Relaxed structures from a DFT study of AlMe2(OiPr) adsorbed on bare Ru(0001)

They can include metastable forms and reference structures, such as a clean host or a free molecule. Learned potentials proposed many of the starting structures, and made any amorphous part.

A slab (AlC5H13ORu64), relaxed in r2SCAN+rVV10 with the first 32 atoms held:
84
Lattice="10.788 0 0 -5.394 9.3427 0 0 0 30" pbc="T T F"
Ru 0 1.557 5
Ru 2.697 1.557 5
Ru 5.394 1.557 5
Ru 8.091 1.557 5
Ru -1.349 3.893 5
Ru 1.349 3.893 5
Ru 4.045 3.893 5
Ru 6.743 3.893 5
Ru -2.697 6.229 5
Ru 0 6.229 5
Ru 2.697 6.229 5
Ru 5.394 6.229 5
Ru -4.045 8.564 5
Ru -1.349 8.564 5
Ru 1.349 8.564 5
Ru 4.045 8.564 5
Ru 1.349 0.779 7.126
Ru 4.045 0.779 7.126
Ru 6.743 0.779 7.126
Ru 9.44 0.779 7.126
Ru 0 3.114 7.126
Ru 2.697 3.114 7.126
Ru 5.394 3.114 7.126
Ru 8.091 3.114 7.126
Ru -1.349 5.45 7.126
Ru 1.349 5.45 7.126
Ru 4.045 5.45 7.126
Ru 6.743 5.45 7.126
Ru -2.697 7.786 7.126
Ru 0 7.786 7.126
Ru 2.697 7.786 7.126
Ru 5.394 7.786 7.126
Ru 0.011 1.556 9.243
Ru 5.4 1.558 9.243
Ru 1.356 3.882 9.244
Ru 4.056 3.883 9.248
Ru 6.749 3.888 9.249
Ru -2.689 6.225 9.248
Ru 2.708 6.221 9.233
Ru -4.032 8.558 9.241
Ru -1.348 8.561 9.244
Ru 1.358 8.56 9.235
Ru 4.052 8.56 9.235
Ru 8.098 1.549 9.252
Ru 2.711 1.556 9.294
Ru -1.337 3.885 9.251
Ru 0.012 6.224 9.253
Ru 5.397 6.226 9.256
Ru 1.273 0.726 11.334
Ru 6.777 0.788 11.28
Ru 9.418 0.787 11.28
Ru -0.033 3.128 11.286
Ru 5.433 3.136 11.291
Ru 8.093 3.105 11.291
Ru 6.744 5.447 11.293
Ru -1.336 5.453 11.294
Ru 1.334 5.47 11.28
Ru 4.07 5.464 11.285
Ru -2.69 7.734 11.285
Ru 0.011 7.75 11.278
Ru 2.693 7.78 11.29
Ru 5.39 7.762 11.292
Ru 4.125 0.736 11.372
Ru 2.7 3.19 11.383
H 5.197 0.109 13.255
Al 2.751 1.55 13.334
H 2.584 4.391 13.302
O 1.234 0.667 13.52
H 5.506 8.294 13.488
C 4.426 0.603 13.882
C 2.584 3.459 13.903
H 9.515 0.855 14.22
C -4.875 9.01 14.242
H 4.985 1.356 14.445
H 1.642 3.492 14.459
H -1.311 9.143 14.541
H 3.44 3.588 14.574
H -3.173 7.732 14.567
C 10.135 0.315 14.943
C -3.951 8.231 15.15
H 4.121 8.903 15.43
H -0.301 1.026 15.696
H 6.274 7.465 15.688
H -3.483 8.892 15.885

A slab (AlC5H13ORu64), relaxed in r2SCAN+rVV10 with the first 32 atoms held:
84
Lattice="10.788 0 0 -5.394 9.3427 0 0 0 30" pbc="T T F"
Ru 0 1.557 5
Ru 2.697 1.557 5
Ru 5.394 1.557 5
Ru 8.091 1.557 5
Ru -1.349 3.893 5
Ru 1.349 3.893 5
Ru 4.045 3.893 5
Ru 6.743 3.893 5
Ru -2.697 6.229 5
Ru 0 6.229 5
Ru 2.697 6.229 5
Ru 5.394 6.229 5
Ru -4.045 8.564 5
Ru -1.349 8.564 5
Ru 1.349 8.564 5
Ru 4.045 8.564 5
Ru 1.349 0.779 7.126
Ru 4.045 0.779 7.126
Ru 6.743 0.779 7.126
Ru 9.44 0.779 7.126
Ru 0 3.114 7.126
Ru 2.697 3.114 7.126
Ru 5.394 3.114 7.126
Ru 8.091 3.114 7.126
Ru -1.349 5.45 7.126
Ru 1.349 5.45 7.126
Ru 4.045 5.45 7.126
Ru 6.743 5.45 7.126
Ru -2.697 7.786 7.126
Ru 0 7.786 7.126
Ru 2.697 7.786 7.126
Ru 5.394 7.786 7.126
Ru -1.336 3.887 9.244
Ru 6.75 3.886 9.245
Ru -2.689 6.222 9.249
Ru 0.017 6.219 9.248
Ru 5.411 6.216 9.239
Ru -4.03 8.566 9.243
Ru -1.352 8.563 9.207
Ru 1.361 8.56 9.224
Ru 4.05 8.565 9.236
Ru 0.009 1.549 9.257
Ru 8.104 1.546 9.25
Ru 2.702 1.559 9.257
Ru 5.405 1.555 9.252
Ru 1.362 3.888 9.252
Ru 4.058 3.878 9.253
Ru 2.697 6.228 9.264
Ru 1.364 0.785 11.292
Ru 4.047 0.769 11.29
Ru 6.749 0.765 11.319
Ru 9.449 0.812 11.297
Ru -0.011 3.078 11.289
Ru 2.718 3.076 11.293
Ru 5.407 3.101 11.294
Ru 8.105 3.12 11.296
Ru 4.071 5.444 11.31
Ru 6.783 5.417 11.287
Ru -1.365 5.452 11.294
Ru -2.664 7.781 11.286
Ru -0.034 7.8 11.257
Ru 5.398 7.79 11.302
Ru 1.334 5.407 11.394
Ru 2.777 7.761 11.362
C 4.078 7.081 13.016
H 5.124 7.508 13.222
H 4.18 5.984 13.288
H 6.701 0.6 13.358
H 1.408 4.365 13.367
Al 1.029 7.18 13.361
H 3.518 7.505 13.86
C 1.273 5.29 13.964
C 6.681 0.349 14.481
H 4.538 0.526 14.517
H 0.364 5.099 14.544
H 8.829 0.521 14.569
H 2.141 5.326 14.63
O 1.281 8.305 14.645
H 5.393 2.047 14.831
H 7.967 2.033 14.885
C 5.406 0.97 15.012
C 7.948 0.953 15.05
H 5.325 0.785 16.086
H 8.003 0.754 16.123

A slab (AlC5H13ORu64), relaxed in r2SCAN+rVV10 with the first 32 atoms held:
84
Lattice="10.788 0 0 -5.394 9.3427 0 0 0 30" pbc="T T F"
Ru 0 1.557 5
Ru 2.697 1.557 5
Ru 5.394 1.557 5
Ru 8.091 1.557 5
Ru -1.349 3.893 5
Ru 1.349 3.893 5
Ru 4.045 3.893 5
Ru 6.743 3.893 5
Ru -2.697 6.229 5
Ru 0 6.229 5
Ru 2.697 6.229 5
Ru 5.394 6.229 5
Ru -4.045 8.564 5
Ru -1.349 8.564 5
Ru 1.349 8.564 5
Ru 4.045 8.564 5
Ru 1.349 0.779 7.126
Ru 4.045 0.779 7.126
Ru 6.743 0.779 7.126
Ru 9.44 0.779 7.126
Ru 0 3.114 7.126
Ru 2.697 3.114 7.126
Ru 5.394 3.114 7.126
Ru 8.091 3.114 7.126
Ru -1.349 5.45 7.126
Ru 1.349 5.45 7.126
Ru 4.045 5.45 7.126
Ru 6.743 5.45 7.126
Ru -2.697 7.786 7.126
Ru 0 7.786 7.126
Ru 2.697 7.786 7.126
Ru 5.394 7.786 7.126
Ru 0.009 1.55 9.233
Ru 5.402 1.555 9.249
Ru -1.34 3.89 9.23
Ru 1.359 3.885 9.234
Ru 4.058 3.892 9.248
Ru 6.742 3.889 9.242
Ru -2.692 6.229 9.245
Ru 2.709 6.228 9.247
Ru -4.033 8.556 9.242
Ru -1.341 8.558 9.249
Ru 1.361 8.557 9.25
Ru 4.05 8.552 9.243
Ru 2.702 1.557 9.254
Ru 8.102 1.554 9.253
Ru 0.006 6.221 9.254
Ru 5.403 6.225 9.301
Ru 1.379 0.802 11.282
Ru 4.043 0.776 11.292
Ru 6.756 0.78 11.293
Ru 9.42 0.794 11.279
Ru -0.009 3.099 11.282
Ru 2.699 3.082 11.284
Ru 5.391 3.069 11.29
Ru 8.106 3.081 11.277
Ru 1.329 5.446 11.289
Ru -1.322 5.461 11.276
Ru -2.654 7.804 11.289
Ru 0.001 7.779 11.291
Ru 2.668 7.805 11.288
Ru 3.964 5.405 11.365
Ru 6.822 5.4 11.373
Ru 5.403 7.874 11.373
H 7.921 4.666 13.323
Al 5.501 6.262 13.304
H 5.44 9.1 13.275
H 1.252 5.01 13.474
O 3.999 5.37 13.617
C 7.11 5.189 13.855
C 5.429 8.177 13.89
H 2.683 6.831 14.268
C 1.776 4.903 14.44
H 2.063 3.853 14.54
H 6.628 4.416 14.463
C 2.983 5.803 14.534
H -3.159 5.918 14.488
H -4.464 8.28 14.513
H 4.524 8.281 14.496
H 1.042 5.157 15.208
C 3.579 5.776 15.933
H 4.468 6.408 16.002
H 3.859 4.755 16.198
H 2.856 6.141 16.665

A slab (AlC5H13ORu64), relaxed in r2SCAN+rVV10 with the first 32 atoms held:
84
Lattice="10.788 0 0 -5.394 9.3427 0 0 0 30" pbc="T T F"
Ru 0 1.557 5
Ru 2.697 1.557 5
Ru 5.394 1.557 5
Ru 8.091 1.557 5
Ru -1.349 3.893 5
Ru 1.349 3.893 5
Ru 4.045 3.893 5
Ru 6.743 3.893 5
Ru -2.697 6.229 5
Ru 0 6.229 5
Ru 2.697 6.229 5
Ru 5.394 6.229 5
Ru -4.045 8.564 5
Ru -1.349 8.564 5
Ru 1.349 8.564 5
Ru 4.045 8.564 5
Ru 1.349 0.779 7.126
Ru 4.045 0.779 7.126
Ru 6.743 0.779 7.126
Ru 9.44 0.779 7.126
Ru 0 3.114 7.126
Ru 2.697 3.114 7.126
Ru 5.394 3.114 7.126
Ru 8.091 3.114 7.126
Ru -1.349 5.45 7.126
Ru 1.349 5.45 7.126
Ru 4.045 5.45 7.126
Ru 6.743 5.45 7.126
Ru -2.697 7.786 7.126
Ru 0 7.786 7.126
Ru 2.697 7.786 7.126
Ru 5.394 7.786 7.126
Ru 5.398 1.548 9.24
Ru 8.105 1.546 9.245
Ru 0.005 1.551 9.249
Ru 1.358 3.888 9.25
Ru 6.751 3.886 9.234
Ru -2.688 6.226 9.23
Ru 0.016 6.225 9.242
Ru 2.699 6.23 9.247
Ru 5.403 6.22 9.235
Ru -1.336 8.562 9.243
Ru 2.707 1.551 9.251
Ru -1.343 3.889 9.253
Ru 4.057 3.89 9.253
Ru -4.036 8.555 9.256
Ru 1.358 8.562 9.289
Ru 4.051 8.565 9.251
Ru 1.355 0.772 11.292
Ru 4.013 0.794 11.286
Ru 9.478 0.801 11.293
Ru -0.002 3.112 11.295
Ru 2.709 3.113 11.293
Ru 5.379 3.134 11.28
Ru 8.117 3.131 11.283
Ru -1.356 5.418 11.279
Ru 1.359 5.404 11.287
Ru 4.049 5.419 11.28
Ru 6.754 5.436 11.284
Ru -2.711 7.794 11.279
Ru 5.419 7.784 11.289
Ru 6.749 0.874 11.368
Ru -0.081 7.724 11.389
Ru 2.786 7.74 11.358
H 6.646 2.011 13.321
Al 1.235 8.579 13.268
H 5.422 7.278 13.508
O 2.689 7.644 13.635
H -0.561 6.368 13.742
C -0.46 7.454 13.71
H -1.427 7.93 13.867
C 6.608 1.103 13.958
H 3.996 9.085 14.341
H 5.674 1.215 14.518
H 4.61 6.101 14.55
C 4.9 7.152 14.472
H 7.472 1.211 14.62
C 3.694 8.052 14.578
H 0.091 7.653 14.664
H 5.631 7.388 15.249
C 3.083 7.992 15.969
H 2.208 8.641 16.05
H 2.78 6.968 16.197
H 3.807 8.317 16.718

A slab (AlC5H13ORu64), relaxed in r2SCAN+rVV10 with the first 32 atoms held:
84
Lattice="10.788 0 0 -5.394 9.3427 0 0 0 30" pbc="T T F"
Ru 0 1.557 5
Ru 2.697 1.557 5
Ru 5.394 1.557 5
Ru 8.091 1.557 5
Ru -1.349 3.893 5
Ru 1.349 3.893 5
Ru 4.045 3.893 5
Ru 6.743 3.893 5
Ru -2.697 6.229 5
Ru 0 6.229 5
Ru 2.697 6.229 5
Ru 5.394 6.229 5
Ru -4.045 8.564 5
Ru -1.349 8.564 5
Ru 1.349 8.564 5
Ru 4.045 8.564 5
Ru 1.349 0.779 7.126
Ru 4.045 0.779 7.126
Ru 6.743 0.779 7.126
Ru 9.44 0.779 7.126
Ru 0 3.114 7.126
Ru 2.697 3.114 7.126
Ru 5.394 3.114 7.126
Ru 8.091 3.114 7.126
Ru -1.349 5.45 7.126
Ru 1.349 5.45 7.126
Ru 4.045 5.45 7.126
Ru 6.743 5.45 7.126
Ru -2.697 7.786 7.126
Ru 0 7.786 7.126
Ru 2.697 7.786 7.126
Ru 5.394 7.786 7.126
Ru 0.016 1.546 9.218
Ru 2.694 1.556 9.245
Ru 5.407 1.551 9.242
Ru 8.097 1.553 9.242
Ru -1.341 3.889 9.23
Ru 1.351 3.881 9.247
Ru 4.044 3.888 9.233
Ru 0.008 6.227 9.248
Ru -4.033 8.555 9.249
Ru 1.359 8.563 9.246
Ru 4.053 8.559 9.249
Ru 6.753 3.888 9.253
Ru -2.694 6.226 9.254
Ru 2.708 6.223 9.251
Ru 5.405 6.223 9.252
Ru -1.334 8.552 9.26
Ru 4.044 0.738 11.277
Ru 1.347 0.769 11.296
Ru 6.758 0.768 11.292
Ru 9.448 0.791 11.296
Ru -0.05 3.077 11.296
Ru 5.378 3.122 11.323
Ru 8.126 3.111 11.294
Ru -1.367 5.436 11.289
Ru 1.358 5.486 11.325
Ru 4.079 5.494 11.284
Ru 6.759 5.456 11.296
Ru -2.693 7.781 11.299
Ru -0.002 7.795 11.3
Ru 2.727 7.812 11.288
Ru 5.403 7.788 11.292
Ru 2.771 3.09 11.391
H 5.109 3.112 13.198
C 3.948 3.171 13.216
Al 1.161 3.645 13.416
O 1.372 5.43 13.473
H 0.382 7.226 13.549
H 3.81 4.091 13.802
H 3.727 2.311 13.857
H 2.781 7.573 14.035
C 0.904 6.537 14.253
H -0.937 5.558 14.796
C 2.094 7.266 14.833
H 1.388 1.707 15.052
C 1.141 2.767 15.161
C -0.106 6.077 15.282
H 1.775 8.163 15.367
H 2.64 6.616 15.522
H 0.146 2.822 15.612
H -0.51 6.938 15.817
H 1.852 3.213 15.864
H 0.357 5.404 16.007

A slab (AlC5H13ORu64), relaxed in r2SCAN+rVV10 with the first 32 atoms held:
84
Lattice="10.788 0 0 -5.394 9.3427 0 0 0 30" pbc="T T F"
Ru 0 1.557 5
Ru 2.697 1.557 5
Ru 5.394 1.557 5
Ru 8.091 1.557 5
Ru -1.349 3.893 5
Ru 1.349 3.893 5
Ru 4.045 3.893 5
Ru 6.743 3.893 5
Ru -2.697 6.229 5
Ru 0 6.229 5
Ru 2.697 6.229 5
Ru 5.394 6.229 5
Ru -4.045 8.564 5
Ru -1.349 8.564 5
Ru 1.349 8.564 5
Ru 4.045 8.564 5
Ru 1.349 0.779 7.126
Ru 4.045 0.779 7.126
Ru 6.743 0.779 7.126
Ru 9.44 0.779 7.126
Ru 0 3.114 7.126
Ru 2.697 3.114 7.126
Ru 5.394 3.114 7.126
Ru 8.091 3.114 7.126
Ru -1.349 5.45 7.126
Ru 1.349 5.45 7.126
Ru 4.045 5.45 7.126
Ru 6.743 5.45 7.126
Ru -2.697 7.786 7.126
Ru 0 7.786 7.126
Ru 2.697 7.786 7.126
Ru 5.394 7.786 7.126
Ru 0.01 1.556 9.223
Ru 2.7 1.559 9.236
Ru 5.408 1.562 9.247
Ru 8.09 1.553 9.213
Ru 1.361 3.88 9.247
Ru 0.006 6.225 9.248
Ru 2.71 6.225 9.246
Ru 5.406 6.219 9.25
Ru -1.331 8.552 9.237
Ru 4.066 8.556 9.247
Ru -1.336 3.888 9.25
Ru 4.055 3.885 9.256
Ru 6.748 3.893 9.259
Ru -2.685 6.215 9.257
Ru -4.049 8.563 9.259
Ru 1.358 8.557 9.252
Ru 4.048 0.79 11.3
Ru 6.775 0.775 11.287
Ru 9.419 0.805 11.28
Ru 0.012 3.106 11.302
Ru 2.693 3.147 11.298
Ru 5.412 3.109 11.292
Ru 8.103 3.102 11.293
Ru -1.326 5.425 11.295
Ru 1.348 5.446 11.291
Ru 4.032 5.416 11.296
Ru 6.762 5.417 11.302
Ru -2.671 7.784 11.299
Ru 0.04 7.757 11.289
Ru 2.678 7.797 11.291
Ru 1.42 0.77 11.377
Ru 5.384 7.742 11.353
C 2.698 0.096 13.024
H 3.757 0.507 13.208
H -2.605 8.334 13.267
Al 10.464 0.295 13.447
O 5.404 7.883 13.53
H 6.496 5.381 13.647
H 3.994 5.496 13.628
H 2.193 0.498 13.912
H 3.147 6.838 14.429
C 4.002 6.163 14.509
C 6.507 5.996 14.565
H -3.34 6.544 14.6
C 5.31 6.922 14.587
C -0.298 1.105 15.228
H -0.196 2.19 15.155
H 6.472 5.297 15.404
H 3.87 5.52 15.382
H 5.326 7.503 15.52
H 9.55 0.903 15.753
H 0.513 0.729 15.86

A slab (AlC5H13ORu64), relaxed in r2SCAN+rVV10 with the first 32 atoms held:
84
Lattice="10.788 0 0 -5.394 9.3427 0 0 0 30" pbc="T T F"
Ru 0 1.557 5
Ru 2.697 1.557 5
Ru 5.394 1.557 5
Ru 8.091 1.557 5
Ru -1.349 3.893 5
Ru 1.349 3.893 5
Ru 4.045 3.893 5
Ru 6.743 3.893 5
Ru -2.697 6.229 5
Ru 0 6.229 5
Ru 2.697 6.229 5
Ru 5.394 6.229 5
Ru -4.045 8.564 5
Ru -1.349 8.564 5
Ru 1.349 8.564 5
Ru 4.045 8.564 5
Ru 1.349 0.779 7.126
Ru 4.045 0.779 7.126
Ru 6.743 0.779 7.126
Ru 9.44 0.779 7.126
Ru 0 3.114 7.126
Ru 2.697 3.114 7.126
Ru 5.394 3.114 7.126
Ru 8.091 3.114 7.126
Ru -1.349 5.45 7.126
Ru 1.349 5.45 7.126
Ru 4.045 5.45 7.126
Ru 6.743 5.45 7.126
Ru -2.697 7.786 7.126
Ru 0 7.786 7.126
Ru 2.697 7.786 7.126
Ru 5.394 7.786 7.126
Ru 0.012 1.557 9.243
Ru 2.707 1.554 9.224
Ru 8.101 1.553 9.245
Ru -1.342 3.897 9.242
Ru 4.056 3.881 9.239
Ru 2.7 6.234 9.242
Ru 5.41 6.224 9.246
Ru -4.043 8.55 9.213
Ru 1.358 8.559 9.247
Ru 5.398 1.559 9.25
Ru 1.36 3.882 9.256
Ru 6.75 3.888 9.259
Ru -2.686 6.218 9.258
Ru 0.003 6.232 9.251
Ru -1.338 8.562 9.251
Ru 4.053 8.56 9.251
Ru 1.363 0.738 11.282
Ru 9.438 0.749 11.292
Ru 4.049 0.786 11.3
Ru 6.744 0.779 11.297
Ru -0.037 3.111 11.332
Ru 5.419 3.083 11.298
Ru 8.075 3.12 11.295
Ru 4.052 5.44 11.306
Ru -1.363 5.481 11.294
Ru 1.36 5.462 11.307
Ru 6.758 5.455 11.293
Ru -2.696 7.79 11.293
Ru -0.006 7.808 11.295
Ru 2.701 7.83 11.291
Ru 5.408 7.803 11.29
Ru 2.724 3.17 11.378
C 2.747 4.639 13.026
H 3.628 5.337 13.239
H 1.833 5.254 13.295
Al 1.303 1.862 13.456
O -0.055 3.033 13.493
H 8.681 3.12 13.532
H 2.835 3.937 13.866
H -1.156 5.367 13.967
C -1.256 3.232 14.245
H 9.393 1.167 14.845
C -1.273 4.643 14.784
H 3.17 1.279 15.092
C 2.114 1.539 15.205
C 9.386 2.16 15.304
H -2.218 4.855 15.286
H -0.451 4.792 15.49
H 1.627 0.695 15.702
H 8.437 2.281 15.83
H 2.042 2.402 15.874
H -0.592 2.221 16.034

A slab (AlC5H13ORu64), relaxed in r2SCAN+rVV10 with the first 32 atoms held:
84
Lattice="10.788 0 0 -5.394 9.3427 0 0 0 30" pbc="T T F"
Ru 0 1.557 5
Ru 2.697 1.557 5
Ru 5.394 1.557 5
Ru 8.091 1.557 5
Ru -1.349 3.893 5
Ru 1.349 3.893 5
Ru 4.045 3.893 5
Ru 6.743 3.893 5
Ru -2.697 6.229 5
Ru 0 6.229 5
Ru 2.697 6.229 5
Ru 5.394 6.229 5
Ru -4.045 8.564 5
Ru -1.349 8.564 5
Ru 1.349 8.564 5
Ru 4.045 8.564 5
Ru 1.349 0.779 7.126
Ru 4.045 0.779 7.126
Ru 6.743 0.779 7.126
Ru 9.44 0.779 7.126
Ru 0 3.114 7.126
Ru 2.697 3.114 7.126
Ru 5.394 3.114 7.126
Ru 8.091 3.114 7.126
Ru -1.349 5.45 7.126
Ru 1.349 5.45 7.126
Ru 4.045 5.45 7.126
Ru 6.743 5.45 7.126
Ru -2.697 7.786 7.126
Ru 0 7.786 7.126
Ru 2.697 7.786 7.126
Ru 5.394 7.786 7.126
Ru 8.105 1.549 9.245
Ru -0.003 1.556 9.242
Ru 2.707 1.558 9.246
Ru 5.408 1.558 9.242
Ru 1.367 3.888 9.244
Ru 6.746 3.897 9.225
Ru -2.687 6.216 9.247
Ru 0.005 6.227 9.246
Ru 5.403 6.224 9.245
Ru -1.333 8.558 9.246
Ru 1.354 8.561 9.247
Ru 4.062 8.556 9.224
Ru -1.337 3.889 9.255
Ru 4.052 3.885 9.253
Ru 2.703 6.222 9.251
Ru -4.04 8.559 9.252
Ru 1.376 0.747 11.31
Ru 9.426 0.745 11.312
Ru 4.032 0.767 11.322
Ru 6.764 0.785 11.299
Ru 0.027 3.132 11.325
Ru 2.737 3.145 11.293
Ru 5.414 3.117 11.292
Ru 8.063 3.12 11.307
Ru 6.749 5.432 11.292
Ru -1.36 5.46 11.292
Ru 1.361 5.47 11.295
Ru 4.054 5.453 11.293
Ru -2.686 7.804 11.324
Ru 0.034 7.766 11.294
Ru 2.704 7.795 11.296
Ru 5.365 7.773 11.29
C 2.687 0.005 13.023
H 3.582 0.524 13.44
Al 9.242 2.245 13.441
H 1.799 0.511 13.463
O 0.032 3.101 13.489
H -2.694 8.319 13.451
H 0.952 4.93 13.581
H 2.64 3.14 13.831
C 0.742 4.072 14.259
C 2.061 3.48 14.703
H -1.049 4.999 15.013
H 7.698 1.071 15.086
C 8.499 1.807 15.194
H 2.666 4.223 15.225
H 1.895 2.623 15.36
C -0.115 4.582 15.398
H 8.076 2.692 15.68
H 9.256 1.387 15.864
H 0.413 5.369 15.939
H -0.352 3.777 16.098

A slab (AlC5H13ORu64), relaxed in r2SCAN+rVV10 with the first 32 atoms held:
84
Lattice="10.788 0 0 -5.394 9.3427 0 0 0 30" pbc="T T F"
Ru 0 1.557 5
Ru 2.697 1.557 5
Ru 5.394 1.557 5
Ru 8.091 1.557 5
Ru -1.349 3.893 5
Ru 1.349 3.893 5
Ru 4.045 3.893 5
Ru 6.743 3.893 5
Ru -2.697 6.229 5
Ru 0 6.229 5
Ru 2.697 6.229 5
Ru 5.394 6.229 5
Ru -4.045 8.564 5
Ru -1.349 8.564 5
Ru 1.349 8.564 5
Ru 4.045 8.564 5
Ru 1.349 0.779 7.126
Ru 4.045 0.779 7.126
Ru 6.743 0.779 7.126
Ru 9.44 0.779 7.126
Ru 0 3.114 7.126
Ru 2.697 3.114 7.126
Ru 5.394 3.114 7.126
Ru 8.091 3.114 7.126
Ru -1.349 5.45 7.126
Ru 1.349 5.45 7.126
Ru 4.045 5.45 7.126
Ru 6.743 5.45 7.126
Ru -2.697 7.786 7.126
Ru 0 7.786 7.126
Ru 2.697 7.786 7.126
Ru 5.394 7.786 7.126
Ru 0.012 1.558 9.243
Ru 2.707 1.554 9.225
Ru 8.102 1.553 9.245
Ru -1.342 3.897 9.242
Ru 4.056 3.881 9.239
Ru 2.7 6.234 9.242
Ru 5.41 6.224 9.245
Ru -4.043 8.551 9.213
Ru 1.358 8.559 9.247
Ru 5.398 1.559 9.25
Ru 1.359 3.882 9.256
Ru 6.75 3.888 9.259
Ru -2.686 6.218 9.258
Ru 0.003 6.232 9.25
Ru -1.338 8.562 9.251
Ru 4.053 8.56 9.251
Ru 1.362 0.739 11.282
Ru 4.049 0.786 11.3
Ru 6.744 0.779 11.297
Ru 9.439 0.751 11.293
Ru -0.037 3.112 11.332
Ru 5.419 3.084 11.298
Ru 8.074 3.119 11.294
Ru 4.052 5.44 11.307
Ru -1.363 5.481 11.294
Ru 1.362 5.462 11.306
Ru 6.757 5.455 11.293
Ru -2.696 7.792 11.293
Ru -0.005 7.809 11.295
Ru 2.701 7.83 11.291
Ru 5.408 7.803 11.29
Ru 2.724 3.169 11.377
C 2.746 4.644 13.024
H 3.627 5.338 13.246
H 1.832 5.258 13.297
Al 1.288 1.852 13.46
O -0.054 3.04 13.495
H 8.684 3.127 13.56
H -1.148 5.403 13.848
H 2.829 3.928 13.851
C -1.243 3.284 14.25
C -1.254 4.724 14.707
H 9.417 1.262 14.984
H 3.143 1.214 15.088
C 2.101 1.524 15.207
H -2.194 4.967 15.207
C 9.418 2.282 15.378
H -0.423 4.916 15.39
H 1.58 0.712 15.723
H 2.075 2.399 15.863
H 8.479 2.438 15.912
H -0.546 2.388 16.087

The free adsorbate (AlC5H13O), relaxed in r2SCAN+rVV10:
20
AlC5H13O
Al 0.887 0.998 -0.431
C 0.918 2.911 -0.764
H 1.425 3.449 0.043
H -0.083 3.333 -0.866
H 1.473 3.147 -1.677
C 2.51 -0.062 -0.21
H 2.608 -0.813 -1
H 2.517 -0.612 0.735
H 3.41 0.556 -0.239
C -2.524 -0.636 0.77
C -1.334 -0.909 -0.136
C -0.42 -1.976 0.448
O -0.651 0.303 -0.364
H -3.123 -1.538 0.91
H -3.156 0.141 0.339
H -2.178 -0.294 1.748
H -1.71 -1.264 -1.105
H 0.424 -2.176 -0.214
H -0.03 -1.648 1.415
H -0.964 -2.91 0.599

A slab (AlC5H13ORu64), relaxed in rev-vdW-DF2 with the first 32 atoms held:
84
Lattice="10.8452 0 0 -5.4226 9.3922 0 0 0 30.159" pbc="T T F"
Ru 0 1.565 5.027
Ru 2.711 1.565 5.027
Ru 5.423 1.565 5.027
Ru 8.134 1.565 5.027
Ru -1.356 3.914 5.027
Ru 1.356 3.914 5.027
Ru 4.066 3.914 5.027
Ru 6.779 3.914 5.027
Ru -2.711 6.262 5.027
Ru 0 6.262 5.027
Ru 2.711 6.262 5.027
Ru 5.423 6.262 5.027
Ru -4.066 8.609 5.027
Ru -1.356 8.609 5.027
Ru 1.356 8.609 5.027
Ru 4.066 8.609 5.027
Ru 1.356 0.783 7.164
Ru 4.066 0.783 7.164
Ru 6.779 0.783 7.164
Ru 9.49 0.783 7.164
Ru 0 3.131 7.164
Ru 2.711 3.131 7.164
Ru 5.423 3.131 7.164
Ru 8.134 3.131 7.164
Ru -1.356 5.479 7.164
Ru 1.356 5.479 7.164
Ru 4.066 5.479 7.164
Ru 6.779 5.479 7.164
Ru -2.711 7.827 7.164
Ru 0 7.827 7.164
Ru 2.711 7.827 7.164
Ru 5.423 7.827 7.164
Ru 0.01 1.565 9.293
Ru 2.723 1.565 9.345
Ru 5.426 1.567 9.292
Ru 8.139 1.558 9.298
Ru -1.344 3.906 9.297
Ru 1.36 3.903 9.293
Ru 4.076 3.904 9.297
Ru 6.782 3.909 9.295
Ru -2.705 6.261 9.295
Ru 0.01 6.259 9.298
Ru 2.72 6.255 9.281
Ru 5.424 6.26 9.301
Ru -4.055 8.605 9.291
Ru -1.356 8.607 9.292
Ru 1.363 8.606 9.282
Ru 4.072 8.606 9.282
Ru 6.813 0.791 11.34
Ru 9.467 0.789 11.34
Ru -0.034 3.145 11.348
Ru 1.341 5.501 11.341
Ru 4.089 5.494 11.346
Ru -2.706 7.777 11.347
Ru 0.011 7.792 11.339
Ru 1.278 0.73 11.4
Ru 4.144 0.742 11.433
Ru 8.135 3.123 11.351
Ru 2.713 3.206 11.442
Ru 5.459 3.152 11.353
Ru -1.346 5.482 11.354
Ru 6.778 5.477 11.353
Ru 2.707 7.822 11.351
Ru 5.415 7.803 11.351
H 5.227 0.106 13.329
Al 2.778 1.569 13.415
H 2.59 4.416 13.38
O 1.251 0.678 13.591
H 5.502 8.379 13.605
C 4.454 0.607 13.963
C 2.607 3.483 13.992
H 9.593 0.939 14.344
C -4.902 9.094 14.349
H 5.019 1.365 14.529
H 1.663 3.507 14.561
H -1.323 9.193 14.625
H 3.477 3.62 14.656
H -3.212 7.777 14.665
C 10.223 0.395 15.067
C -3.978 8.302 15.256
H 4.17 9.051 15.589
H -0.235 1.116 15.805
H 6.29 7.547 15.81
H -3.485 8.962 15.989
